Relaxed structures from a DFT study of Si on C's site near the interface of SiO2 on 4H-SiC(1-100)

They can include metastable forms and reference structures, such as a clean host or a free molecule. Learned potentials proposed many of the starting structures, and made any amorphous part.

A periodic cell (C79H4O69Si113, charge +2), relaxed in r2SCAN:
265
Lattice="12.3112 0 0 0 10.0772 0 -0.1149 0.7693 25.09" pbc="T T T"
Si 7.613 5.167 0.178
Si 4.517 5.281 0.167
C 7.748 7.072 0.194
C 1.474 7.178 0.232
C 4.588 7.193 0.154
H 3.016 10.03 0.169
Si 10.736 5.143 0.34
Si 1.467 5.288 0.297
C 10.729 7.035 0.371
C 6.062 4.579 1.047
Si 6.148 7.776 1.041
Si 12.28 2.649 1.147
Si 6.08 2.695 1.13
Si 3.013 2.783 1.115
C 9.14 4.542 1.124
Si 3.038 7.763 1.119
Si 9.169 2.698 1.219
C 12.287 4.534 1.165
C 3.02 4.676 1.177
Si 9.198 7.76 1.188
Si 12.268 7.759 1.175
C 3.025 9.631 1.194
C 12.218 9.637 1.188
C 6.149 9.658 1.155
C 9.175 9.655 1.175
Si 1.48 0.196 2.03
Si 4.575 0.206 2.011
C 1.512 2.088 2.028
C 4.534 2.103 2.003
Si 7.646 0.192 2.079
Si 10.706 0.187 2.084
C 7.616 2.088 2.066
C 10.728 2.081 2.069
C 6.13 7.12 2.848
Si 6.092 5.22 2.86
Si 9.163 5.214 2.901
Si 12.265 5.201 2.933
Si 3.026 5.253 2.933
C 3.034 7.14 2.915
C 9.188 7.11 2.945
C 12.268 7.102 2.941
Si 1.493 2.709 3.806
Si 4.549 2.713 3.788
Si 7.63 2.708 3.819
Si 10.723 2.705 3.824
C 1.492 4.597 3.835
C 4.565 4.603 3.798
C 7.625 4.596 3.792
C 10.709 4.592 3.809
Si 1.493 7.749 3.811
Si 7.643 7.739 3.799
Si 10.727 7.734 3.822
Si 4.583 7.756 3.768
C 1.479 9.637 3.82
C 4.573 9.643 3.802
C 7.646 9.626 3.845
C 10.716 9.622 3.851
Si 3.025 0.188 4.687
Si 6.1 0.19 4.697
Si 9.182 0.184 4.722
Si 12.259 0.187 4.71
C 3.02 2.083 4.704
C 6.087 2.083 4.691
C 9.18 2.08 4.715
C 12.263 2.083 4.714
Si 1.481 5.229 5.598
Si 4.565 5.231 5.563
Si 7.634 5.229 5.562
Si 10.711 5.227 5.576
C 1.487 7.123 5.606
C 4.574 7.127 5.568
C 7.642 7.121 5.589
C 10.721 7.117 5.606
Si 6.093 2.708 6.448
Si 3.013 2.709 6.467
Si 9.179 2.708 6.476
Si 12.253 2.709 6.478
C 3.026 4.599 6.487
C 6.096 4.595 6.451
C 9.176 4.597 6.468
C 12.242 4.597 6.489
Si 3.035 7.746 6.464
Si 9.181 7.746 6.477
Si 12.254 7.745 6.484
Si 6.106 7.75 6.461
C 3.019 9.634 6.482
C 6.101 9.636 6.484
C 9.187 9.634 6.507
C 12.255 9.632 6.5
C 4.552 2.083 7.34
C 7.632 2.081 7.346
Si 4.558 10.266 7.347
C 1.469 2.083 7.386
C 10.725 2.087 7.399
Si 1.48 10.268 7.364
Si 7.642 10.266 7.362
Si 10.724 10.266 7.385
Si 6.101 5.23 8.203
Si 9.169 5.23 8.231
C 6.112 7.123 8.248
Si 3.033 5.227 8.255
Si 12.228 5.227 8.254
C 3.037 7.123 8.269
C 9.182 7.124 8.27
C 12.244 7.12 8.286
Si 4.561 2.711 9.083
Si 7.624 2.71 9.097
C 1.459 4.585 9.133
C 4.591 4.602 9.142
C 7.625 4.598 9.087
Si 1.487 7.749 9.121
Si 4.593 7.748 9.133
Si 7.645 7.752 9.144
C 4.557 9.628 9.135
C 7.647 9.635 9.149
Si 1.458 2.699 9.152
Si 10.699 2.714 9.168
C 10.687 4.605 9.185
Si 10.702 7.752 9.168
C 1.473 9.636 9.169
C 10.73 9.637 9.188
C 3.014 2.059 9.988
C 6.075 2.072 9.957
C 9.152 2.076 10.009
Si 3.025 10.244 10.008
Si 6.098 10.267 9.994
Si 9.181 10.27 10.043
Si 12.259 10.264 10.077
C 12.252 2.087 10.153
Si 7.615 5.237 10.827
Si 1.466 5.236 10.861
Si 4.678 5.248 10.919
C 1.492 7.126 10.908
C 4.652 7.136 10.949
C 7.651 7.131 10.938
Si 10.637 5.26 10.957
C 10.676 7.149 11.009
Si 6.053 2.682 11.694
Si 3.104 2.787 11.671
C 3.08 4.661 11.653
Si 9.107 2.677 11.765
C 6.184 4.555 11.848
C 9.077 4.557 11.77
Si 3.081 7.639 11.768
Si -0.054 7.692 11.8
Si 6.165 7.809 11.848
C 3.062 9.568 11.821
C 6.108 9.675 11.772
C 9.183 9.678 11.841
Si 12.027 2.764 11.914
C 12.18 4.649 11.852
Si 9.129 7.81 11.885
C 12.246 9.611 11.918
C 4.548 2.088 12.639
C 7.55 2.11 12.62
C 10.562 2.05 12.735
Si 1.534 9.784 12.734
Si 4.597 10.277 12.689
Si 7.615 10.329 12.677
Si 10.678 10.258 12.837
O 8.674 4.953 13.144
O 3.091 6.877 13.269
O 0.085 7.011 13.313
Si 1.505 2.835 13.359
Si 3.049 5.263 13.362
Si 7.127 4.453 13.527
Si 0.004 5.408 13.545
O 6.366 7.501 13.48
O 8.954 7.565 13.52
H 10.514 2.461 13.752
O 7.292 2.837 13.867
O 1.521 4.657 13.899
H 4.591 9.823 14.096
O 7.59 9.733 14.194
Si 4.049 2.716 14.287
O 4.011 4.381 14.297
O 1.71 9.548 14.274
Si 7.642 8.104 14.362
O 10.849 9.765 14.383
O 2.451 2.245 14.54
O 11.444 5.096 14.838
O 6.522 5.057 14.858
O 4.795 2.212 15.587
O 2.839 7.653 15.816
Si 1.79 8.895 15.789
O 7.66 7.837 15.947
Si 11.21 9.386 15.939
O 0.248 8.458 16.038
Si 11.478 4.695 16.43
O 11.129 3.118 16.466
Si 6.249 5.168 16.455
O 5.21 6.416 16.556
O 9.962 8.695 16.647
O 11.607 0.631 16.742
O 2.355 10.071 16.747
Si 4.069 7.486 16.91
O 0.67 4.899 17.03
O 7.734 5.24 17.012
Si 4.452 2.854 17.053
O 3.115 3.771 17.072
O 4.678 9 17.116
O 10.37 5.51 17.246
O 5.653 3.896 17.276
Si 8.504 8.358 17.279
Si 11.787 2.026 17.476
O 1.033 2.399 17.703
Si 1.688 3.878 17.82
Si 3.655 10.125 17.755
O 4.281 1.529 17.965
Si 8.935 5.534 18.021
O 7.766 9.634 17.988
O 3.302 7.072 18.271
O 8.684 7.126 18.352
O 11.095 2.108 18.914
O 8.906 4.358 19.14
O 3.203 9.578 19.202
O 1.909 4.316 19.35
Si 8.036 10.207 19.527
Si 3.359 8.004 19.607
O 9.613 9.788 19.608
O 7.915 1.789 19.791
O 4.846 7.787 20.174
Si 8.591 3.247 20.323
O 11.705 8.144 20.329
Si 11.327 2.146 20.524
O 2.098 7.609 20.495
O 7.038 9.323 20.503
Si 10.691 9.364 20.739
Si 1.259 4.327 20.842
O 0.262 3.062 20.964
O 0.42 5.714 21.003
O 11.563 10.705 21.042
O 9.956 2.797 21.075
Si 0.613 7.326 21.066
Si 6.137 8.073 21.101
O 6.956 6.677 21.243
O 7.817 4.178 21.434
O 2.468 4.144 21.93
O 9.686 8.974 21.933
Si 7.819 5.644 22.165
O 9.257 6.424 22.356
O 0.598 7.87 22.574
O 5.503 8.338 22.557
Si 9.382 7.895 23.065
O 2.919 8.948 23.102
Si 2.745 4.504 23.483
Si 1.387 8.78 23.634
Si 4.455 8.928 23.613
O 7.312 5.461 23.707
O 0.748 10.293 23.676
O 4.934 10.498 23.738
O 4.09 5.419 23.751
O 7.623 0.898 23.853
O 10.473 0.87 23.881
O 1.451 5.412 23.891
O 8.001 8.245 23.897
H 10.68 5.49 24.023
O 10.653 8.136 24.048
Si 6.147 1.12 24.545
Si 11.964 1.032 24.552
Si 9.048 1.206 24.59
O 2.85 3.257 24.562
O 5.938 2.73 24.743
O -0.108 2.651 24.761
O 9.06 2.828 24.81

A periodic cell (C79H4O69Si113, charge +1, net moment 1 μB), relaxed in r2SCAN:
265
Lattice="12.3112 0 0 0 10.0772 0 -0.1149 0.7693 25.09" pbc="T T T"
Si 7.62 5.186 0.174
Si 4.527 5.302 0.17
C 7.755 7.091 0.194
C 1.488 7.202 0.236
C 4.596 7.214 0.16
H 3.03 10.052 0.169
Si 10.747 5.165 0.339
Si 1.479 5.312 0.303
C 10.738 7.057 0.364
C 6.072 4.6 1.046
Si 6.157 7.796 1.045
Si 6.091 2.715 1.128
Si 12.293 2.673 1.147
Si 3.026 2.805 1.12
C 9.15 4.564 1.119
Si 3.05 7.786 1.126
Si 9.181 2.72 1.215
C 12.298 4.558 1.164
C 3.032 4.698 1.179
Si 9.208 7.782 1.186
Si 12.278 7.783 1.173
C 3.038 9.654 1.194
C 6.162 9.679 1.153
C 9.188 9.677 1.171
C 12.231 9.661 1.186
Si 1.494 0.219 2.033
Si 4.588 0.228 2.014
C 1.524 2.111 2.026
C 4.549 2.126 2.003
Si 7.66 0.214 2.079
Si 10.719 0.21 2.084
C 7.628 2.11 2.06
C 10.74 2.104 2.063
C 6.142 7.143 2.848
Si 6.105 5.243 2.863
Si 9.176 5.237 2.901
Si 12.279 5.226 2.934
Si 3.04 5.277 2.938
C 9.202 7.134 2.941
C 12.281 7.127 2.936
C 3.047 7.164 2.916
Si 1.507 2.733 3.806
Si 4.565 2.737 3.79
Si 7.645 2.732 3.816
Si 10.738 2.729 3.821
C 1.506 4.622 3.834
C 4.58 4.627 3.799
C 7.638 4.62 3.79
C 10.724 4.617 3.805
Si 1.507 7.774 3.814
Si 4.596 7.78 3.773
Si 7.657 7.763 3.797
Si 10.743 7.758 3.824
C 10.731 9.647 3.848
C 1.494 9.662 3.818
C 4.588 9.667 3.802
C 7.661 9.651 3.841
Si 3.04 0.212 4.692
Si 6.116 0.214 4.7
Si 9.198 0.209 4.722
Si 12.275 0.211 4.714
C 3.037 2.108 4.697
C 6.104 2.108 4.688
C 9.195 2.106 4.705
C 12.277 2.109 4.706
Si 1.498 5.256 5.602
Si 4.58 5.257 5.569
Si 7.65 5.255 5.566
Si 10.73 5.254 5.579
C 1.503 7.149 5.603
C 7.658 7.147 5.578
C 10.74 7.144 5.603
C 4.588 7.153 5.568
Si 6.114 2.734 6.449
Si 3.031 2.736 6.462
Si 9.2 2.734 6.47
Si 12.269 2.736 6.473
C 3.044 4.626 6.488
C 6.111 4.621 6.454
C 9.194 4.623 6.463
C 12.262 4.625 6.488
Si 3.047 7.772 6.473
Si 6.125 7.776 6.458
Si 9.197 7.773 6.471
Si 12.274 7.772 6.493
C 3.035 9.661 6.481
C 6.118 9.663 6.482
C 9.205 9.661 6.5
C 12.274 9.66 6.499
C 4.571 2.108 7.332
C 7.657 2.108 7.34
C 1.489 2.11 7.364
C 10.74 2.116 7.383
Si 1.497 10.291 7.377
Si 4.574 10.29 7.355
Si 7.663 10.291 7.363
Si 10.743 10.295 7.39
Si 6.117 5.258 8.213
Si 9.195 5.26 8.232
C 6.133 7.15 8.233
C 9.197 7.153 8.249
Si 3.046 5.258 8.266
Si 12.252 5.259 8.263
C 3.048 7.151 8.27
C 12.267 7.152 8.289
Si 1.472 2.736 9.123
Si 4.59 2.741 9.074
Si 7.66 2.738 9.095
C 1.482 4.623 9.144
C 7.649 4.626 9.081
Si 4.612 7.772 9.123
Si 7.666 7.779 9.136
C 4.573 9.657 9.138
C 7.672 9.662 9.145
Si 10.73 2.741 9.157
C 4.602 4.626 9.158
C 10.712 4.632 9.181
Si 1.504 7.776 9.16
Si 10.713 7.785 9.158
C 1.493 9.664 9.174
C 10.754 9.672 9.182
C 6.109 2.098 9.938
C 3.026 2.086 9.951
C 9.186 2.104 10.008
Si 3.036 10.263 10.043
Si 6.121 10.289 9.993
Si 9.21 10.297 10.049
C -0.031 2.124 10.101
Si -0.025 10.288 10.11
Si 7.647 5.269 10.822
Si 1.474 5.281 10.896
C 4.665 7.157 10.904
C 7.67 7.162 10.924
Si 4.67 5.27 10.951
Si 10.68 5.305 10.962
C 1.511 7.161 10.963
C 10.67 7.182 10.954
Si 3.138 2.809 11.604
Si 6.112 2.712 11.669
C 3.046 4.658 11.736
Si 9.198 2.706 11.77
Si 12.187 2.858 11.848
C 6.215 4.58 11.842
C 9.119 4.582 11.753
Si 3.133 7.732 11.778
Si 12.218 7.75 11.8
Si 6.17 7.829 11.823
C 3.054 9.622 11.844
C 6.129 9.704 11.768
C 12.224 4.716 11.863
Si 9.153 7.843 11.872
C -0.033 9.614 11.912
C 9.217 9.718 11.85
C 4.574 2.132 12.569
C 7.612 2.132 12.626
C 10.716 2.097 12.716
Si 4.599 10.309 12.675
Si 7.645 10.342 12.683
Si 10.761 10.288 12.829
Si 1.528 9.805 12.915
O 8.717 4.964 13.129
O 3.42 6.963 13.223
O 12.057 7.069 13.291
Si 3.034 5.42 13.438
O 6.364 7.505 13.447
Si 1.586 2.544 13.46
Si 7.175 4.473 13.506
O 8.95 7.578 13.504
Si 0.023 5.503 13.578
H 10.648 2.514 13.73
O 1.413 1.006 13.926
O 7.314 2.857 13.866
O 1.731 8.678 14.046
Si 3.851 2.904 14.066
O 1.558 5.291 14.09
H 4.627 9.889 14.09
O 7.592 9.728 14.197
O 4.058 4.51 14.326
Si 7.629 8.093 14.342
O 10.864 9.818 14.401
O 11.425 4.972 14.794
O 6.661 5.113 14.857
O 4.08 2.055 15.384
Si 1.722 8.522 15.654
O 7.596 7.783 15.926
Si 11.183 9.328 15.932
O 2.696 7.253 15.967
O 0.151 8.32 16.022
O 11.099 2.987 16.443
Si 11.404 4.58 16.373
Si 6.191 4.966 16.398
O 2.325 9.821 16.445
O 5.117 6.147 16.606
O 9.893 8.648 16.584
Si 4.229 2.68 16.88
O 5.593 3.526 16.857
O 11.573 10.572 16.872
Si 3.984 7.207 16.974
O 0.55 4.815 17.084
O 10.223 5.375 17.115
O 4.586 8.739 17.05
O 3.07 3.765 17.184
O 7.538 5.051 17.225
Si 8.461 8.296 17.243
Si 11.774 1.939 17.487
Si 3.538 9.914 17.54
O 1.035 2.308 17.655
O 4.172 1.319 17.753
Si 1.601 3.822 17.851
Si 8.868 5.444 18.009
O 7.745 9.571 17.995
O 8.655 7.05 18.298
O 3.35 6.846 18.416
O 11.141 2.147 18.949
O 3.007 9.436 18.993
O 8.972 4.326 19.187
O 1.781 4.241 19.39
Si 8.038 10.18 19.513
Si 3.315 7.955 19.601
O 9.62 9.778 19.59
O 7.909 1.766 19.778
O 4.805 7.941 20.2
Si 8.588 3.216 20.34
O 11.691 8.115 20.345
O 7.064 9.315 20.527
Si 11.318 2.127 20.564
O 2.089 7.587 20.552
Si 10.687 9.35 20.73
Si 1.207 4.306 20.9
O 11.575 10.675 21.039
O 9.922 2.725 21.117
O 0.213 3.048 21.1
O 0.39 5.706 21.066
Si 0.598 7.315 21.101
Si 6.124 8.092 21.111
O 6.9 6.662 21.229
O 7.804 4.17 21.435
O 2.462 4.147 21.944
O 9.674 8.985 21.927
Si 7.793 5.647 22.15
O 9.225 6.443 22.332
O 0.586 7.893 22.597
O 5.522 8.335 22.586
Si 9.367 7.907 23.057
O 2.93 8.964 23.104
Si 2.753 4.522 23.49
Si 1.398 8.802 23.64
Si 4.465 8.943 23.62
O 7.308 5.477 23.704
O 0.766 10.318 23.678
O 4.948 10.514 23.734
O 4.099 5.438 23.751
O 7.636 0.92 23.851
O 10.489 0.89 23.88
O 1.463 5.435 23.896
O 7.995 8.264 23.895
H 10.688 5.515 24.019
O 10.642 8.146 24.037
Si 6.159 1.138 24.544
Si 11.979 1.056 24.553
Si 9.062 1.226 24.588
O 2.862 3.276 24.567
O 5.948 2.748 24.74
O -0.094 2.676 24.759
O 9.073 2.849 24.805

A periodic cell (C79H4O69Si113, charge +1, net moment 1 μB), relaxed in r2SCAN:
265
Lattice="12.3112 0 0 0 10.0772 0 -0.1149 0.7693 25.09" pbc="T T T"
Si 7.622 5.181 0.18
Si 4.528 5.297 0.172
C 7.757 7.086 0.198
C 1.489 7.197 0.236
C 4.597 7.209 0.163
H 3.03 10.046 0.171
Si 10.748 5.16 0.343
Si 1.48 5.307 0.305
C 10.74 7.052 0.369
C 6.073 4.595 1.049
Si 6.159 7.791 1.048
Si 6.091 2.711 1.132
Si 3.026 2.8 1.122
C 9.152 4.558 1.123
Si 3.051 7.781 1.129
Si 9.182 2.714 1.22
Si 12.295 2.667 1.15
C 12.301 4.553 1.167
C 3.033 4.693 1.181
Si 9.21 7.776 1.191
Si 12.28 7.777 1.177
C 3.038 9.649 1.196
C 6.162 9.674 1.156
C 9.188 9.671 1.175
C 12.232 9.655 1.188
Si 1.495 0.213 2.036
Si 4.588 0.223 2.017
C 1.526 2.106 2.03
C 4.548 2.12 2.006
Si 7.659 0.209 2.082
Si 10.721 0.204 2.087
C 7.627 2.104 2.064
C 10.743 2.098 2.066
Si 6.106 5.237 2.866
Si 9.178 5.231 2.906
Si 12.282 5.22 2.938
Si 3.041 5.271 2.94
C 6.143 7.137 2.85
C 9.204 7.128 2.945
C 12.283 7.12 2.939
C 3.048 7.158 2.918
Si 1.51 2.727 3.811
Si 4.563 2.731 3.794
Si 7.643 2.726 3.82
Si 10.741 2.722 3.824
C 1.508 4.616 3.837
C 4.58 4.621 3.801
C 7.639 4.613 3.793
C 10.727 4.61 3.808
Si 1.508 7.767 3.818
Si 4.597 7.773 3.776
Si 7.658 7.756 3.802
Si 10.745 7.752 3.827
C 7.66 9.644 3.843
C 10.734 9.64 3.849
C 1.495 9.655 3.82
C 4.587 9.661 3.803
Si 3.04 0.205 4.695
Si 6.114 0.208 4.702
Si 9.198 0.201 4.72
Si 12.277 0.204 4.717
C 3.037 2.102 4.706
C 6.099 2.101 4.694
C 9.196 2.098 4.7
C 12.281 2.102 4.713
Si 1.501 5.248 5.606
Si 7.651 5.247 5.569
Si 10.735 5.245 5.582
Si 4.581 5.25 5.572
C 1.505 7.142 5.606
C 4.588 7.146 5.57
C 7.657 7.14 5.583
C 10.743 7.136 5.605
Si 3.028 2.731 6.474
Si 6.107 2.727 6.457
Si 9.202 2.726 6.462
Si 12.274 2.727 6.484
C 3.046 4.62 6.493
C 6.112 4.614 6.456
C 9.198 4.614 6.462
C 12.266 4.616 6.493
Si 3.049 7.765 6.476
Si 6.123 7.769 6.462
Si 9.2 7.764 6.473
Si 12.276 7.764 6.497
C 3.035 9.653 6.484
C 6.114 9.657 6.483
C 9.205 9.651 6.495
C 12.277 9.652 6.501
C 7.658 2.099 7.324
C 1.496 2.103 7.389
C 4.559 2.104 7.357
C 10.737 2.105 7.375
Si 1.499 10.284 7.382
Si 4.57 10.284 7.36
Si 7.663 10.283 7.355
Si 10.742 10.284 7.385
Si 6.12 5.251 8.213
Si 9.204 5.25 8.232
C 6.131 7.144 8.239
Si 3.049 5.25 8.272
Si 12.258 5.248 8.269
C 3.053 7.144 8.274
C 9.202 7.141 8.252
C 12.271 7.141 8.292
Si 4.581 2.739 9.106
Si 7.666 2.729 9.072
Si 10.726 2.728 9.148
C 7.655 4.617 9.073
Si 4.61 7.77 9.134
Si 7.669 7.769 9.133
C 4.57 9.657 9.14
C 7.671 9.651 9.132
Si 1.468 2.727 9.159
C 1.488 4.613 9.153
C 4.609 4.623 9.162
C 10.719 4.62 9.182
Si 1.509 7.767 9.161
Si 10.717 7.768 9.167
C 1.495 9.657 9.176
C 10.747 9.654 9.171
C 6.124 2.09 9.915
C 9.178 2.09 9.991
Si 6.127 10.282 9.98
Si 9.205 10.284 10.033
C 3.002 2.089 10.059
C 12.257 2.105 10.087
Si -0.038 10.274 10.095
Si 3.033 10.259 10.056
Si 7.666 5.265 10.812
Si 1.49 5.262 10.907
Si 4.685 5.281 10.948
C 4.665 7.162 10.923
C 7.676 7.152 10.919
Si 10.704 5.281 10.972
C 1.519 7.15 10.956
C 10.681 7.158 10.97
Si 6.183 2.715 11.629
Si 9.184 2.694 11.75
Si 3.231 2.851 11.706
C 9.132 4.57 11.742
C 3.081 4.676 11.729
C 6.241 4.584 11.829
Si 3.121 7.726 11.797
Si 12.238 7.728 11.804
Si 6.179 7.823 11.819
C 3.063 9.624 11.842
C 6.142 9.69 11.751
C 9.202 9.693 11.828
Si 12.148 2.81 11.851
C 12.245 4.683 11.881
Si 9.156 7.822 11.868
C 12.248 9.586 11.887
C 4.718 2.131 12.538
C 7.631 2.125 12.61
Si 4.628 10.307 12.649
C 10.644 2.069 12.689
Si 7.648 10.338 12.666
Si 10.723 10.266 12.796
Si 1.501 9.918 12.861
O 8.742 4.953 13.122
O 3.339 6.964 13.257
O 12.178 7.056 13.305
O 2.546 2.686 13.397
Si 3.041 5.386 13.449
O 6.365 7.506 13.448
Si 7.199 4.476 13.498
O 8.951 7.574 13.505
Si 1.043 1.959 13.58
Si 0.076 5.47 13.594
H 10.572 2.49 13.701
O 7.315 2.855 13.851
Si 4.109 2.868 14.064
O 1.59 5.194 14.134
O 1.753 8.96 14.129
H 4.643 9.914 14.072
O 7.596 9.732 14.184
O 4.122 4.483 14.303
Si 7.63 8.098 14.339
O 10.856 9.814 14.376
O 11.424 5.003 14.797
O 6.704 5.116 14.86
O 4.091 2.056 15.413
Si 1.705 8.634 15.702
O 7.591 7.802 15.928
Si 11.161 9.356 15.919
O 2.682 7.361 15.956
O 0.139 8.363 16.032
Si 11.37 4.622 16.374
Si 6.171 5.031 16.386
O 11.049 3.035 16.464
O 5.098 6.226 16.533
O 9.879 8.681 16.584
O 2.28 9.91 16.55
O 11.552 0.546 16.825
O 5.553 3.599 16.85
Si 4.203 2.735 16.897
Si 3.979 7.289 16.948
O 3.025 3.808 17.148
O 0.503 4.863 17.111
O 10.173 5.419 17.091
O 4.573 8.825 17.054
Si 8.449 8.324 17.247
O 7.479 5.118 17.273
Si 11.741 1.975 17.48
Si 3.534 9.982 17.603
O 0.999 2.352 17.652
O 4.148 1.399 17.805
Si 1.569 3.864 17.847
Si 8.841 5.481 18.018
O 7.734 9.6 17.996
O 8.649 7.089 18.314
O 3.359 6.899 18.388
O 11.115 2.135 18.949
O 3.051 9.476 19.06
O 8.965 4.345 19.18
O 1.789 4.267 19.385
Si 8.033 10.195 19.518
Si 3.329 7.967 19.611
O 9.613 9.782 19.595
O 7.91 1.781 19.78
O 4.816 7.911 20.211
Si 8.589 3.232 20.336
O 11.694 8.124 20.342
O 2.09 7.579 20.537
O 7.057 9.327 20.528
Si 11.312 2.132 20.561
Si 10.683 9.353 20.732
Si 1.208 4.314 20.896
O 11.565 10.682 21.044
O 9.925 2.747 21.116
O 0.218 3.051 21.077
O 0.385 5.709 21.067
Si 0.599 7.318 21.096
Si 6.133 8.095 21.119
O 6.921 6.674 21.237
O 7.803 4.178 21.435
O 2.459 4.148 21.943
O 9.675 8.98 21.93
Si 7.802 5.65 22.158
O 9.238 6.437 22.343
O 0.592 7.895 22.592
O 5.529 8.338 22.592
Si 9.375 7.903 23.063
O 2.933 8.96 23.104
Si 2.752 4.519 23.491
Si 1.4 8.799 23.642
Si 4.466 8.941 23.625
O 7.311 5.475 23.708
O 0.768 10.315 23.68
O 4.946 10.512 23.738
O 4.099 5.434 23.752
O 7.636 0.915 23.854
O 10.489 0.886 23.883
O 1.462 5.433 23.897
O 8.002 8.258 23.899
H 10.691 5.509 24.024
O 10.65 8.144 24.042
Si 6.159 1.135 24.548
Si 11.98 1.051 24.556
Si 9.063 1.221 24.592
O 2.861 3.273 24.567
O 5.949 2.745 24.743
O -0.092 2.671 24.761
O 9.073 2.843 24.81
